Relaxed structures: Pmmn RuB2(001) on Pm-3m BaZrO3(100)

4 cells of RuB2(001) on 3 of BaZrO3(100), with [100] along [011]; the film is strained by +3.7% and −4.2% in the plane and +0.2% along its normal. The learned potential PET-MAD placed the film on the substrate, for up to three pairs of terminations. DFT then relaxed up to 6 Å on each side of the interface, with the rest of the substrate held and the rest of the film rigid, and the same atoms of each slab alone.

The strained slab of Pmmn RuB2(001) alone (48 B and 24 Ru atoms), relaxed in r2SCAN+rVV10:
72
Lattice="4.1947 4.1947 0 -8.3894 4.1947 0 0 0 24" pbc="T T F"
Ru -1.563 3.657 6.646
Ru -6.806 4.706 6.646
Ru 0.535 5.755 6.646
Ru -4.708 6.803 6.646
B -0.432 0.43 7.377
B -1.645 1.641 7.377
B 1.666 2.528 7.377
B -3.578 3.576 7.377
B 0.453 3.738 7.377
B -4.791 4.787 7.377
B -1.48 5.674 7.377
B -2.693 6.884 7.377
B 0.937 1.16 8.509
B -4.307 2.209 8.509
B -0.916 3.009 8.509
B 3.034 3.257 8.509
B -6.159 4.057 8.509
B -2.209 4.306 8.509
B 1.181 5.106 8.509
B -4.062 6.155 8.509
Ru -1.038 1.036 9.398
Ru 1.059 3.133 9.398
Ru -4.184 4.182 9.398
Ru -2.087 6.279 9.398
Ru -1.563 3.657 10.578
Ru -6.806 4.706 10.578
Ru 0.534 5.755 10.578
Ru -4.709 6.803 10.578
B -0.406 0.396 11.457
B -1.671 1.675 11.456
B 1.691 2.493 11.457
B -3.553 3.542 11.457
B 0.426 3.773 11.456
B -4.817 4.821 11.456
B -1.455 5.639 11.457
B -2.72 6.919 11.456
B 0.951 1.151 12.544
B -4.292 2.199 12.544
B -0.93 3.015 12.543
B 3.049 3.248 12.544
B -6.174 4.064 12.543
B -2.195 4.297 12.544
B 1.167 5.113 12.543
B -4.077 6.162 12.543
Ru -1.04 1.035 13.42
Ru 1.058 3.132 13.42
Ru -4.186 4.181 13.42
Ru -2.088 6.279 13.42
Ru -1.56 3.656 14.578
Ru -6.804 4.705 14.578
Ru 0.537 5.754 14.578
Ru -4.706 6.803 14.578
B -0.385 0.38 15.49
B -1.69 1.688 15.49
B 1.713 2.477 15.49
B -3.531 3.526 15.49
B 0.407 3.785 15.49
B -4.836 4.834 15.49
B -1.433 5.623 15.49
B -2.739 6.931 15.49
B 0.992 1.1 16.618
B -4.251 2.148 16.618
B -0.968 3.061 16.622
B 3.09 3.197 16.618
B -6.212 4.11 16.622
B -2.154 4.246 16.618
B 1.129 5.158 16.622
B -4.114 6.207 16.622
Ru -1.034 1.032 17.321
Ru 1.063 3.13 17.321
Ru -4.18 4.178 17.321
Ru -2.083 6.276 17.321

The interface (48 B, 15 Ba, 45 O, 24 Ru and 15 Zr atoms), relaxed in r2SCAN+rVV10:
147
Lattice="4.1947 4.1947 0 -8.3894 4.1947 0 0 0 44.8" pbc="T T F"
Zr -2.099 2.093 6.618
O 0.002 2.095 6.59
O -6.289 4.192 6.592
O -2.094 4.192 6.592
O 2.101 4.192 6.592
Zr -6.294 6.288 6.618
O -4.192 6.289 6.59
Zr -2.099 6.288 6.618
O 0.002 6.289 6.59
Ba -4.197 4.192 8.525
Ba -0.002 4.192 8.525
Ba 4.193 4.192 8.525
O -2.095 2.096 8.601
O -6.29 6.29 8.601
O -2.095 6.29 8.601
Zr -2.1 2.096 10.721
O 0.001 2.094 10.712
Zr 2.095 2.096 10.721
O -6.289 4.194 10.713
O -2.094 4.194 10.713
O 2.1 4.194 10.713
O -4.193 6.289 10.712
Zr -2.1 6.291 10.721
O 0.001 6.289 10.712
Ba 0 0 12.796
O -2.097 2.097 12.796
O 2.097 2.097 12.796
Ba -4.195 4.195 12.796
Ba 0 4.195 12.796
O -2.097 6.292 12.796
O -4.195 2.097 14.893
Zr -2.097 2.097 14.893
O 0 2.097 14.893
Zr 2.097 2.097 14.893
O -6.292 4.195 14.893
O -2.097 4.195 14.893
O 2.097 4.195 14.893
O -4.195 6.292 14.893
Zr -2.097 6.292 14.893
Ba 0 0 16.991
O -2.097 2.097 16.991
O 2.097 2.097 16.991
Ba -4.195 4.195 16.991
Ba 0 4.195 16.991
O -2.097 6.292 16.991
O -4.195 2.097 19.088
Zr -2.097 2.097 19.088
O 0 2.097 19.088
Zr 2.097 2.097 19.088
O -6.292 4.195 19.088
O -2.097 4.195 19.088
O 2.097 4.195 19.088
O -4.195 6.292 19.088
Zr -2.097 6.292 19.088
Ba -0.001 0 21.134
O -2.063 2.065 21.175
O 2.095 2.098 21.196
Ba -4.177 4.177 21.156
Ba -0.017 4.212 21.155
O -2.129 6.326 21.175
O -4.194 2.101 23.108
O -2.094 4.195 23.109
O -0.007 2.087 23.324
Zr 2.095 2.097 23.255
Zr -2.153 2.151 23.333
O -6.301 4.188 23.319
O 2.103 4.202 23.319
Zr -2.042 6.236 23.329
O -4.188 6.297 23.316
Ba -4.196 8.376 25.016
Ba 0.13 4.055 25.302
Ba -4.338 4.324 25.296
O 2.105 2.106 25.385
O -2.337 2.346 25.38
O -1.852 6.063 25.379
Ru 2.103 2.115 27.505
Ru -3.002 3.026 27.507
Ru -1.186 5.401 27.506
Ru 0.004 0.024 27.654
B 0.081 2.086 28.278
B -5.072 3.15 28.275
B -1.061 3.333 28.277
B 2.133 4.139 28.276
B -6.32 4.288 28.276
B -3.127 5.096 28.276
B 0.884 5.277 28.274
B -4.266 6.347 28.278
B -0.671 0.696 29.448
B -2.467 2.487 29.421
B 1.471 2.75 29.416
B -3.734 3.759 29.407
B -0.453 4.671 29.407
B -5.657 5.678 29.417
B -1.72 5.941 29.421
B -3.517 7.735 29.447
Ru -0.512 2.674 30.324
Ru -5.731 3.698 30.324
Ru 1.544 4.731 30.325
Ru -3.675 5.756 30.324
Ru 0.004 0.02 31.491
Ru 2.101 2.117 31.499
Ru -3.138 3.163 31.495
Ru -1.049 5.266 31.495
B 0.112 2.002 32.376
B -5.132 3.051 32.376
B -1.153 3.281 32.374
B 2.209 4.1 32.376
B -6.396 4.33 32.374
B -3.034 5.148 32.376
B 0.944 5.379 32.374
B -4.299 6.427 32.374
B -0.628 0.659 33.463
B -2.51 2.524 33.462
B 1.469 2.757 33.463
B -3.774 3.805 33.463
B -0.412 4.622 33.462
B -5.656 5.67 33.462
B -1.677 5.903 33.463
B -3.558 7.768 33.462
Ru -0.522 2.641 34.339
Ru -5.765 3.69 34.339
Ru 1.576 4.739 34.339
Ru -3.667 5.787 34.339
Ru 0.006 0.019 35.496
Ru 2.104 2.116 35.496
Ru -3.14 3.165 35.496
Ru -1.042 5.263 35.496
B 0.133 1.986 36.408
B -5.11 3.035 36.408
B -1.172 3.294 36.409
B 2.231 4.083 36.408
B -6.415 4.342 36.409
B -3.013 5.132 36.408
B 0.925 5.391 36.409
B -4.318 6.44 36.409
B -0.587 0.609 37.537
B -2.548 2.57 37.54
B 1.51 2.706 37.537
B -3.733 3.755 37.537
B -0.451 4.667 37.54
B -5.694 5.716 37.54
B -1.636 5.852 37.537
B -3.596 7.813 37.54
Ru -0.516 2.638 38.239
Ru -5.76 3.687 38.239
Ru 1.581 4.736 38.239
Ru -3.662 5.784 38.239
